Relaxed structures: Fm-3m Ir(100) on Fm-3m Au(100)

9 cells of Ir(100) on 8 of Au(100), with [01-1] along [001]; the film is strained by +1.1% and +1.1% in the plane and −0.8% along its normal. The learned potential PET-MAD placed the film on the substrate, for up to three pairs of terminations. DFT then relaxed up to 6 Å on each side of the interface, with the rest of the substrate held and the rest of the film rigid, and the same atoms of each slab alone.

The interface (Au48Ir63), relaxed in r2SCAN+rVV10:
111
Lattice="5.8147 5.8147 0 -5.8147 5.8147 0 0 0 38.4" pbc="T T F"
Au -1.451 4.355 7.263
Au 1.456 4.355 7.263
Au -4.358 7.262 7.263
Au -1.451 7.262 7.263
Au 1.456 7.262 7.263
Au 4.364 7.262 7.263
Au -1.451 10.17 7.263
Au 1.456 10.17 7.263
Au 0.001 2.9 9.3
Au -2.906 5.807 9.3
Au 0.001 5.807 9.3
Au 2.908 5.807 9.3
Au -2.906 8.715 9.3
Au 0.001 8.715 9.3
Au 2.908 8.715 9.3
Au 0.001 11.622 9.3
Au -1.447 1.457 11.368
Au -4.354 4.364 11.368
Au -1.447 4.364 11.368
Au 1.46 4.364 11.368
Au -4.354 7.271 11.368
Au -1.447 7.271 11.368
Au 1.46 7.271 11.368
Au -1.447 10.179 11.368
Au 0.012 0.042 13.435
Au -2.873 2.92 13.386
Au 0.013 2.875 13.437
Au 2.884 2.91 13.394
Au -2.93 5.821 13.392
Au 0 5.787 13.387
Au 2.941 5.81 13.385
Au 0 8.757 13.387
Au -1.528 7.271 15.323
Au 1.512 7.27 15.281
Au -1.452 4.309 15.433
Au 1.46 4.283 15.443
Au -4.352 4.449 15.434
Au 4.36 4.421 15.429
Au -1.373 1.459 15.595
Au 1.398 1.462 15.701
Au 0.021 5.924 17.308
Au 0.027 8.621 17.297
Au 2.791 5.841 17.45
Au -2.768 5.789 17.516
Au 2.788 8.708 17.451
Au -2.754 8.76 17.525
Au -0.046 3.129 17.738
Au -0.045 11.405 17.732
Ir 1.835 7.256 19.736
Ir -0.096 1.442 19.844
Ir -2.013 3.39 19.828
Ir 1.823 3.384 19.826
Ir -3.99 5.309 19.823
Ir -0.1 5.298 19.84
Ir 3.801 5.304 19.823
Ir -2.028 7.256 19.769
Ir -0.1 9.21 19.838
Ir -2.034 5.318 21.644
Ir 1.842 5.32 21.633
Ir -3.968 7.254 21.646
Ir -0.095 7.255 21.616
Ir 3.774 7.254 21.637
Ir -2.034 9.192 21.644
Ir 1.841 9.19 21.634
Ir -0.097 3.382 21.674
Ir -0.097 11.128 21.671
Ir -0.097 1.44 23.561
Ir -2.043 3.376 23.562
Ir 1.848 3.379 23.561
Ir -3.967 5.316 23.561
Ir -0.095 5.324 23.569
Ir 3.773 5.319 23.562
Ir -2.032 7.255 23.554
Ir 1.84 7.255 23.55
Ir -0.095 9.186 23.569
Ir -0.097 3.378 25.476
Ir -2.035 5.317 25.476
Ir 1.842 5.317 25.476
Ir -3.973 7.255 25.476
Ir -0.097 7.255 25.476
Ir 3.78 7.255 25.476
Ir -2.035 9.193 25.476
Ir 1.842 9.193 25.476
Ir -0.097 11.132 25.476
Ir -0.097 1.44 27.392
Ir -2.035 3.378 27.392
Ir 1.842 3.378 27.392
Ir -3.973 5.316 27.392
Ir -0.097 5.316 27.392
Ir 3.78 5.316 27.392
Ir -2.035 7.255 27.392
Ir 1.842 7.255 27.392
Ir -0.097 9.193 27.392
Ir -0.095 3.377 29.306
Ir -2.033 5.315 29.306
Ir 1.843 5.315 29.306
Ir -3.971 7.253 29.306
Ir -0.095 7.253 29.306
Ir 3.782 7.253 29.306
Ir -2.033 9.191 29.306
Ir 1.843 9.191 29.306
Ir -0.095 11.13 29.306
Ir -0.092 1.438 31.105
Ir -2.03 3.376 31.105
Ir 1.846 3.376 31.105
Ir -3.968 5.315 31.105
Ir -0.092 5.315 31.105
Ir 3.784 5.315 31.105
Ir -2.03 7.253 31.105
Ir 1.846 7.253 31.105
Ir -0.092 9.191 31.105

The strained slab of Fm-3m Ir(100) alone (Ir63), relaxed in r2SCAN+rVV10:
63
Lattice="5.8147 5.8147 0 -5.8147 5.8147 0 0 0 25.6" pbc="T T F"
Ir -0.099 1.439 7.156
Ir -2.037 3.377 7.156
Ir 1.839 3.377 7.157
Ir -3.975 5.315 7.156
Ir -0.099 5.315 7.157
Ir 3.778 5.316 7.156
Ir -2.037 7.254 7.156
Ir 1.839 7.254 7.157
Ir -0.099 9.192 7.156
Ir -0.099 3.377 8.969
Ir -2.037 5.316 8.969
Ir 1.839 5.316 8.969
Ir -3.976 7.254 8.969
Ir -0.099 7.254 8.969
Ir 3.778 7.254 8.969
Ir -2.037 9.192 8.969
Ir 1.839 9.192 8.969
Ir -0.099 11.13 8.969
Ir -0.099 1.439 10.88
Ir -2.037 3.377 10.88
Ir 1.839 3.377 10.88
Ir -3.975 5.316 10.88
Ir -0.099 5.315 10.88
Ir 3.778 5.316 10.88
Ir -2.037 7.254 10.88
Ir 1.839 7.254 10.88
Ir -0.099 9.192 10.88
Ir -0.1 3.378 12.799
Ir -2.038 5.316 12.799
Ir 1.839 5.316 12.799
Ir -3.976 7.254 12.799
Ir -0.1 7.254 12.799
Ir 3.777 7.254 12.799
Ir -2.038 9.192 12.799
Ir 1.839 9.192 12.799
Ir -0.099 11.131 12.799
Ir -0.1 1.439 14.715
Ir -2.038 3.377 14.715
Ir 1.839 3.377 14.715
Ir -3.976 5.315 14.715
Ir -0.1 5.315 14.715
Ir 3.777 5.315 14.715
Ir -2.038 7.254 14.715
Ir 1.839 7.254 14.715
Ir -0.1 9.192 14.715
Ir -0.098 3.376 16.629
Ir -2.036 5.314 16.629
Ir 1.84 5.314 16.629
Ir -3.974 7.252 16.629
Ir -0.098 7.252 16.629
Ir 3.779 7.252 16.629
Ir -2.036 9.191 16.629
Ir 1.841 9.191 16.629
Ir -0.098 11.129 16.629
Ir -0.095 1.437 18.428
Ir -2.033 3.376 18.428
Ir 1.843 3.376 18.428
Ir -3.971 5.314 18.428
Ir -0.095 5.314 18.428
Ir 3.782 5.314 18.428
Ir -2.033 7.252 18.428
Ir 1.843 7.252 18.428
Ir -0.095 9.19 18.428
